Relaxed surfaces of SiBeNi4 (P4mm)

Miller indices refer to the conventional cell with roughly a = 3.5 Å, c = 9.6 Å. A slab's termination, or an adsorbate's site, needn't be the most stable one. Unless it was free, the lattice is the bulk crystal's, which may come from another functional.

A (001) slab (4 Be, 16 Ni and 4 Si atoms, net moment 0.8 μB), relaxed in r2SCAN with the first 12 atoms held:
24
Lattice="3.5043 0 0 0 3.5043 0 0 0 31.7897" pbc="T T F"
Ni 1.752 0 12.012
Ni 0 1.752 12.012
Si 0 0 13.495
Be 1.752 1.752 13.536
Ni 1.752 0 15.031
Ni 0 1.752 15.031
Ni 1.752 1.752 16.759
Si 0 0 16.851
Ni 1.752 0 18.483
Ni 0 1.752 18.483
Be 0 0 20.08
Ni 1.752 1.752 20.123
Ni 1.752 1.752 6.963
Si 0 0 7.199
Ni 1.752 0 8.712
Ni 0 1.752 8.712
Be 0 0 10.338
Ni 1.752 1.752 10.347
Ni 1.752 0 21.781
Ni 0 1.752 21.781
Si 0 0 23.305
Be 1.752 1.752 23.316
Ni 1.752 0 24.729
Ni 0 1.752 24.729

A (113) slab (12 Be, 48 Ni and 12 Si atoms, net moment 7.7 μB), relaxed in r2SCAN with the first 24 atoms held:
72
Lattice="4.9558 0 0 2.4779 12.2758 0 0 0 23.9837" pbc="T T F"
Ni 3.717 9.73 10.934
Ni 6.195 9.73 10.934
Be 2.478 3.723 11.034
Be 2.478 7.79 11.015
Si 4.956 7.757 10.99
Si 2.478 11.928 11.05
Ni 4.956 11.855 10.995
Ni 1.239 1.702 11.052
Ni 3.717 1.702 11.052
Ni 4.956 3.757 11.06
Ni 1.239 5.827 11.078
Ni 3.717 5.827 11.078
Ni 3.717 8.229 12.906
Ni 6.195 8.229 12.906
Ni 1.239 0.201 13.024
Ni 3.717 0.201 13.024
Be 4.956 2.222 13.005
Ni 2.478 2.256 13.032
Ni 1.239 4.327 13.05
Ni 3.717 4.327 13.05
Si 2.478 6.257 12.962
Be 4.956 6.29 12.987
Ni 2.478 10.355 12.967
Si 4.956 10.428 13.022
Si 4.956 10.859 6.883
Be 2.478 10.864 7.034
Ni 1.245 0.53 7.068
Ni 3.71 0.53 7.068
Ni 2.478 2.61 7.064
Si 4.956 2.619 7.109
Ni 4.956 6.777 7.147
Ni 1.211 4.709 7.171
Ni 3.744 4.709 7.171
Be 2.478 6.724 7.228
Ni 3.721 8.927 7.164
Ni 6.19 8.927 7.164
Si 2.478 9.277 9.005
Be 4.956 9.321 9.02
Ni 3.715 11.223 8.953
Ni 6.196 11.223 8.953
Si 2.478 1.113 9.064
Ni 4.956 1.064 9.056
Ni 1.243 3.182 9.087
Ni 3.713 3.182 9.087
Be 4.956 5.229 9.082
Ni 2.478 5.26 9.091
Ni 3.72 7.339 9.104
Ni 6.192 7.339 9.104
Ni 3.713 6.718 14.861
Ni 6.198 6.718 14.861
Ni 4.956 8.86 14.914
Be 2.478 0.757 14.971
Ni 4.956 0.76 14.999
Ni 1.248 2.844 15.048
Ni 3.707 2.844 15.048
Si 4.956 4.748 14.957
Be 2.478 4.768 14.978
Si 2.478 8.9 14.971
Ni 3.717 10.986 15
Ni 6.195 10.986 15
Ni 1.238 5.171 16.828
Ni 3.718 5.171 16.828
Ni 1.235 1.285 16.923
Ni 3.721 1.285 16.923
Ni 2.478 7.328 16.884
Si 4.956 7.358 16.9
Ni 3.697 9.43 16.905
Ni 6.214 9.43 16.905
Be 2.478 11.511 16.867
Ni 4.956 11.523 16.944
Be 4.956 3.249 16.989
Si 2.478 3.22 17.085

A (112) slab (10 Be, 40 Ni and 10 Si atoms, net moment 6.8 μB), relaxed in r2SCAN with the first 24 atoms held:
60
Lattice="4.9558 0 0 0 10.9543 0 0 0 24.6662" pbc="T T F"
Be 0 7.609 10.277
Si 2.478 7.572 10.258
Ni 1.239 5.689 10.692
Ni 3.717 5.689 10.692
Be 0 3.611 11.027
Ni 2.478 3.65 11.047
Ni 1.239 1.627 11.41
Ni 3.717 1.627 11.41
Ni 0 10.483 11.735
Si 2.478 10.565 11.776
Ni 1.239 8.381 12.058
Ni 3.717 8.381 12.058
Si 0 6.451 12.468
Be 2.478 6.488 12.487
Ni 1.239 4.568 12.902
Ni 3.717 4.568 12.902
Be 2.478 2.49 13.237
Ni 0 2.529 13.257
Ni 1.239 0.506 13.619
Ni 3.717 0.506 13.619
Ni 2.478 9.362 13.945
Si 0 9.444 13.986
Ni 1.239 7.26 14.268
Ni 3.717 7.26 14.268
Ni 1.304 3.811 7.148
Ni 3.652 3.811 7.148
Ni 0 1.795 7.336
Si 2.478 1.755 7.389
Ni 1.225 10.699 7.707
Ni 3.731 10.699 7.707
Si 0 8.752 7.856
Be 2.478 8.794 8.013
Ni 1.232 6.916 8.482
Ni 3.723 6.916 8.482
Ni 0 4.832 8.826
Be 2.478 4.808 8.885
Ni 1.238 2.741 9.231
Ni 3.718 2.741 9.231
Ni 2.478 0.624 9.569
Si 0 0.682 9.57
Ni 1.236 9.47 9.835
Ni 3.72 9.47 9.835
Si 2.478 5.338 14.698
Be 0 5.367 14.722
Ni 1.227 3.487 15.127
Ni 3.729 3.487 15.127
Be 0 1.383 15.439
Ni 2.478 1.416 15.44
Ni 1.26 10.282 15.863
Ni 3.696 10.282 15.863
Ni 0 8.236 16.151
Si 2.478 8.233 16.157
Ni 1.242 6.104 16.467
Ni 3.714 6.104 16.467
Be 2.478 4.256 16.976
Si 0 4.248 17.073
Ni 1.254 2.333 17.243
Ni 3.701 2.333 17.243
Be 2.478 0.42 17.403
Ni 0 0.363 17.55

A (100) slab (6 Be, 24 Ni and 6 Si atoms, net moment 2.5 μB), relaxed in r2SCAN with the first 12 atoms held:
36
Lattice="3.5043 0 0 0 9.7692 0 0 0 22.7407" pbc="T T F"
Be 1.752 0.02 10.494
Ni 0 1.514 10.494
Ni 1.752 3.243 10.494
Ni 0 4.966 10.494
Ni 1.752 6.607 10.494
Ni 0 8.265 10.494
Ni 1.752 1.514 12.246
Si 0 3.334 12.246
Ni 1.752 4.966 12.246
Be 0 6.563 12.246
Ni 1.752 8.265 12.246
Si 0 9.747 12.246
Be 1.752 0.002 6.976
Ni 0 8.311 7.031
Ni 0 1.457 7.051
Ni 1.752 3.25 7.127
Ni 0 5.01 7.141
Ni 1.752 6.627 7.083
Si 0 3.27 8.707
Si 0 9.748 8.724
Ni 1.752 1.475 8.76
Ni 1.752 4.991 8.767
Be 0 6.617 8.756
Ni 1.752 8.275 8.752
Be 1.752 0.047 14.043
Ni 0 1.468 14.004
Ni 1.752 3.201 13.97
Ni 0 4.966 13.989
Ni 0 8.351 14.027
Ni 1.752 6.644 14.084
Be 0 6.62 15.445
Si 0 3.283 15.594
Ni 1.752 4.824 15.739
Ni 1.752 1.515 15.791
Ni 1.752 8.426 15.785
Si 0 0.034 15.891
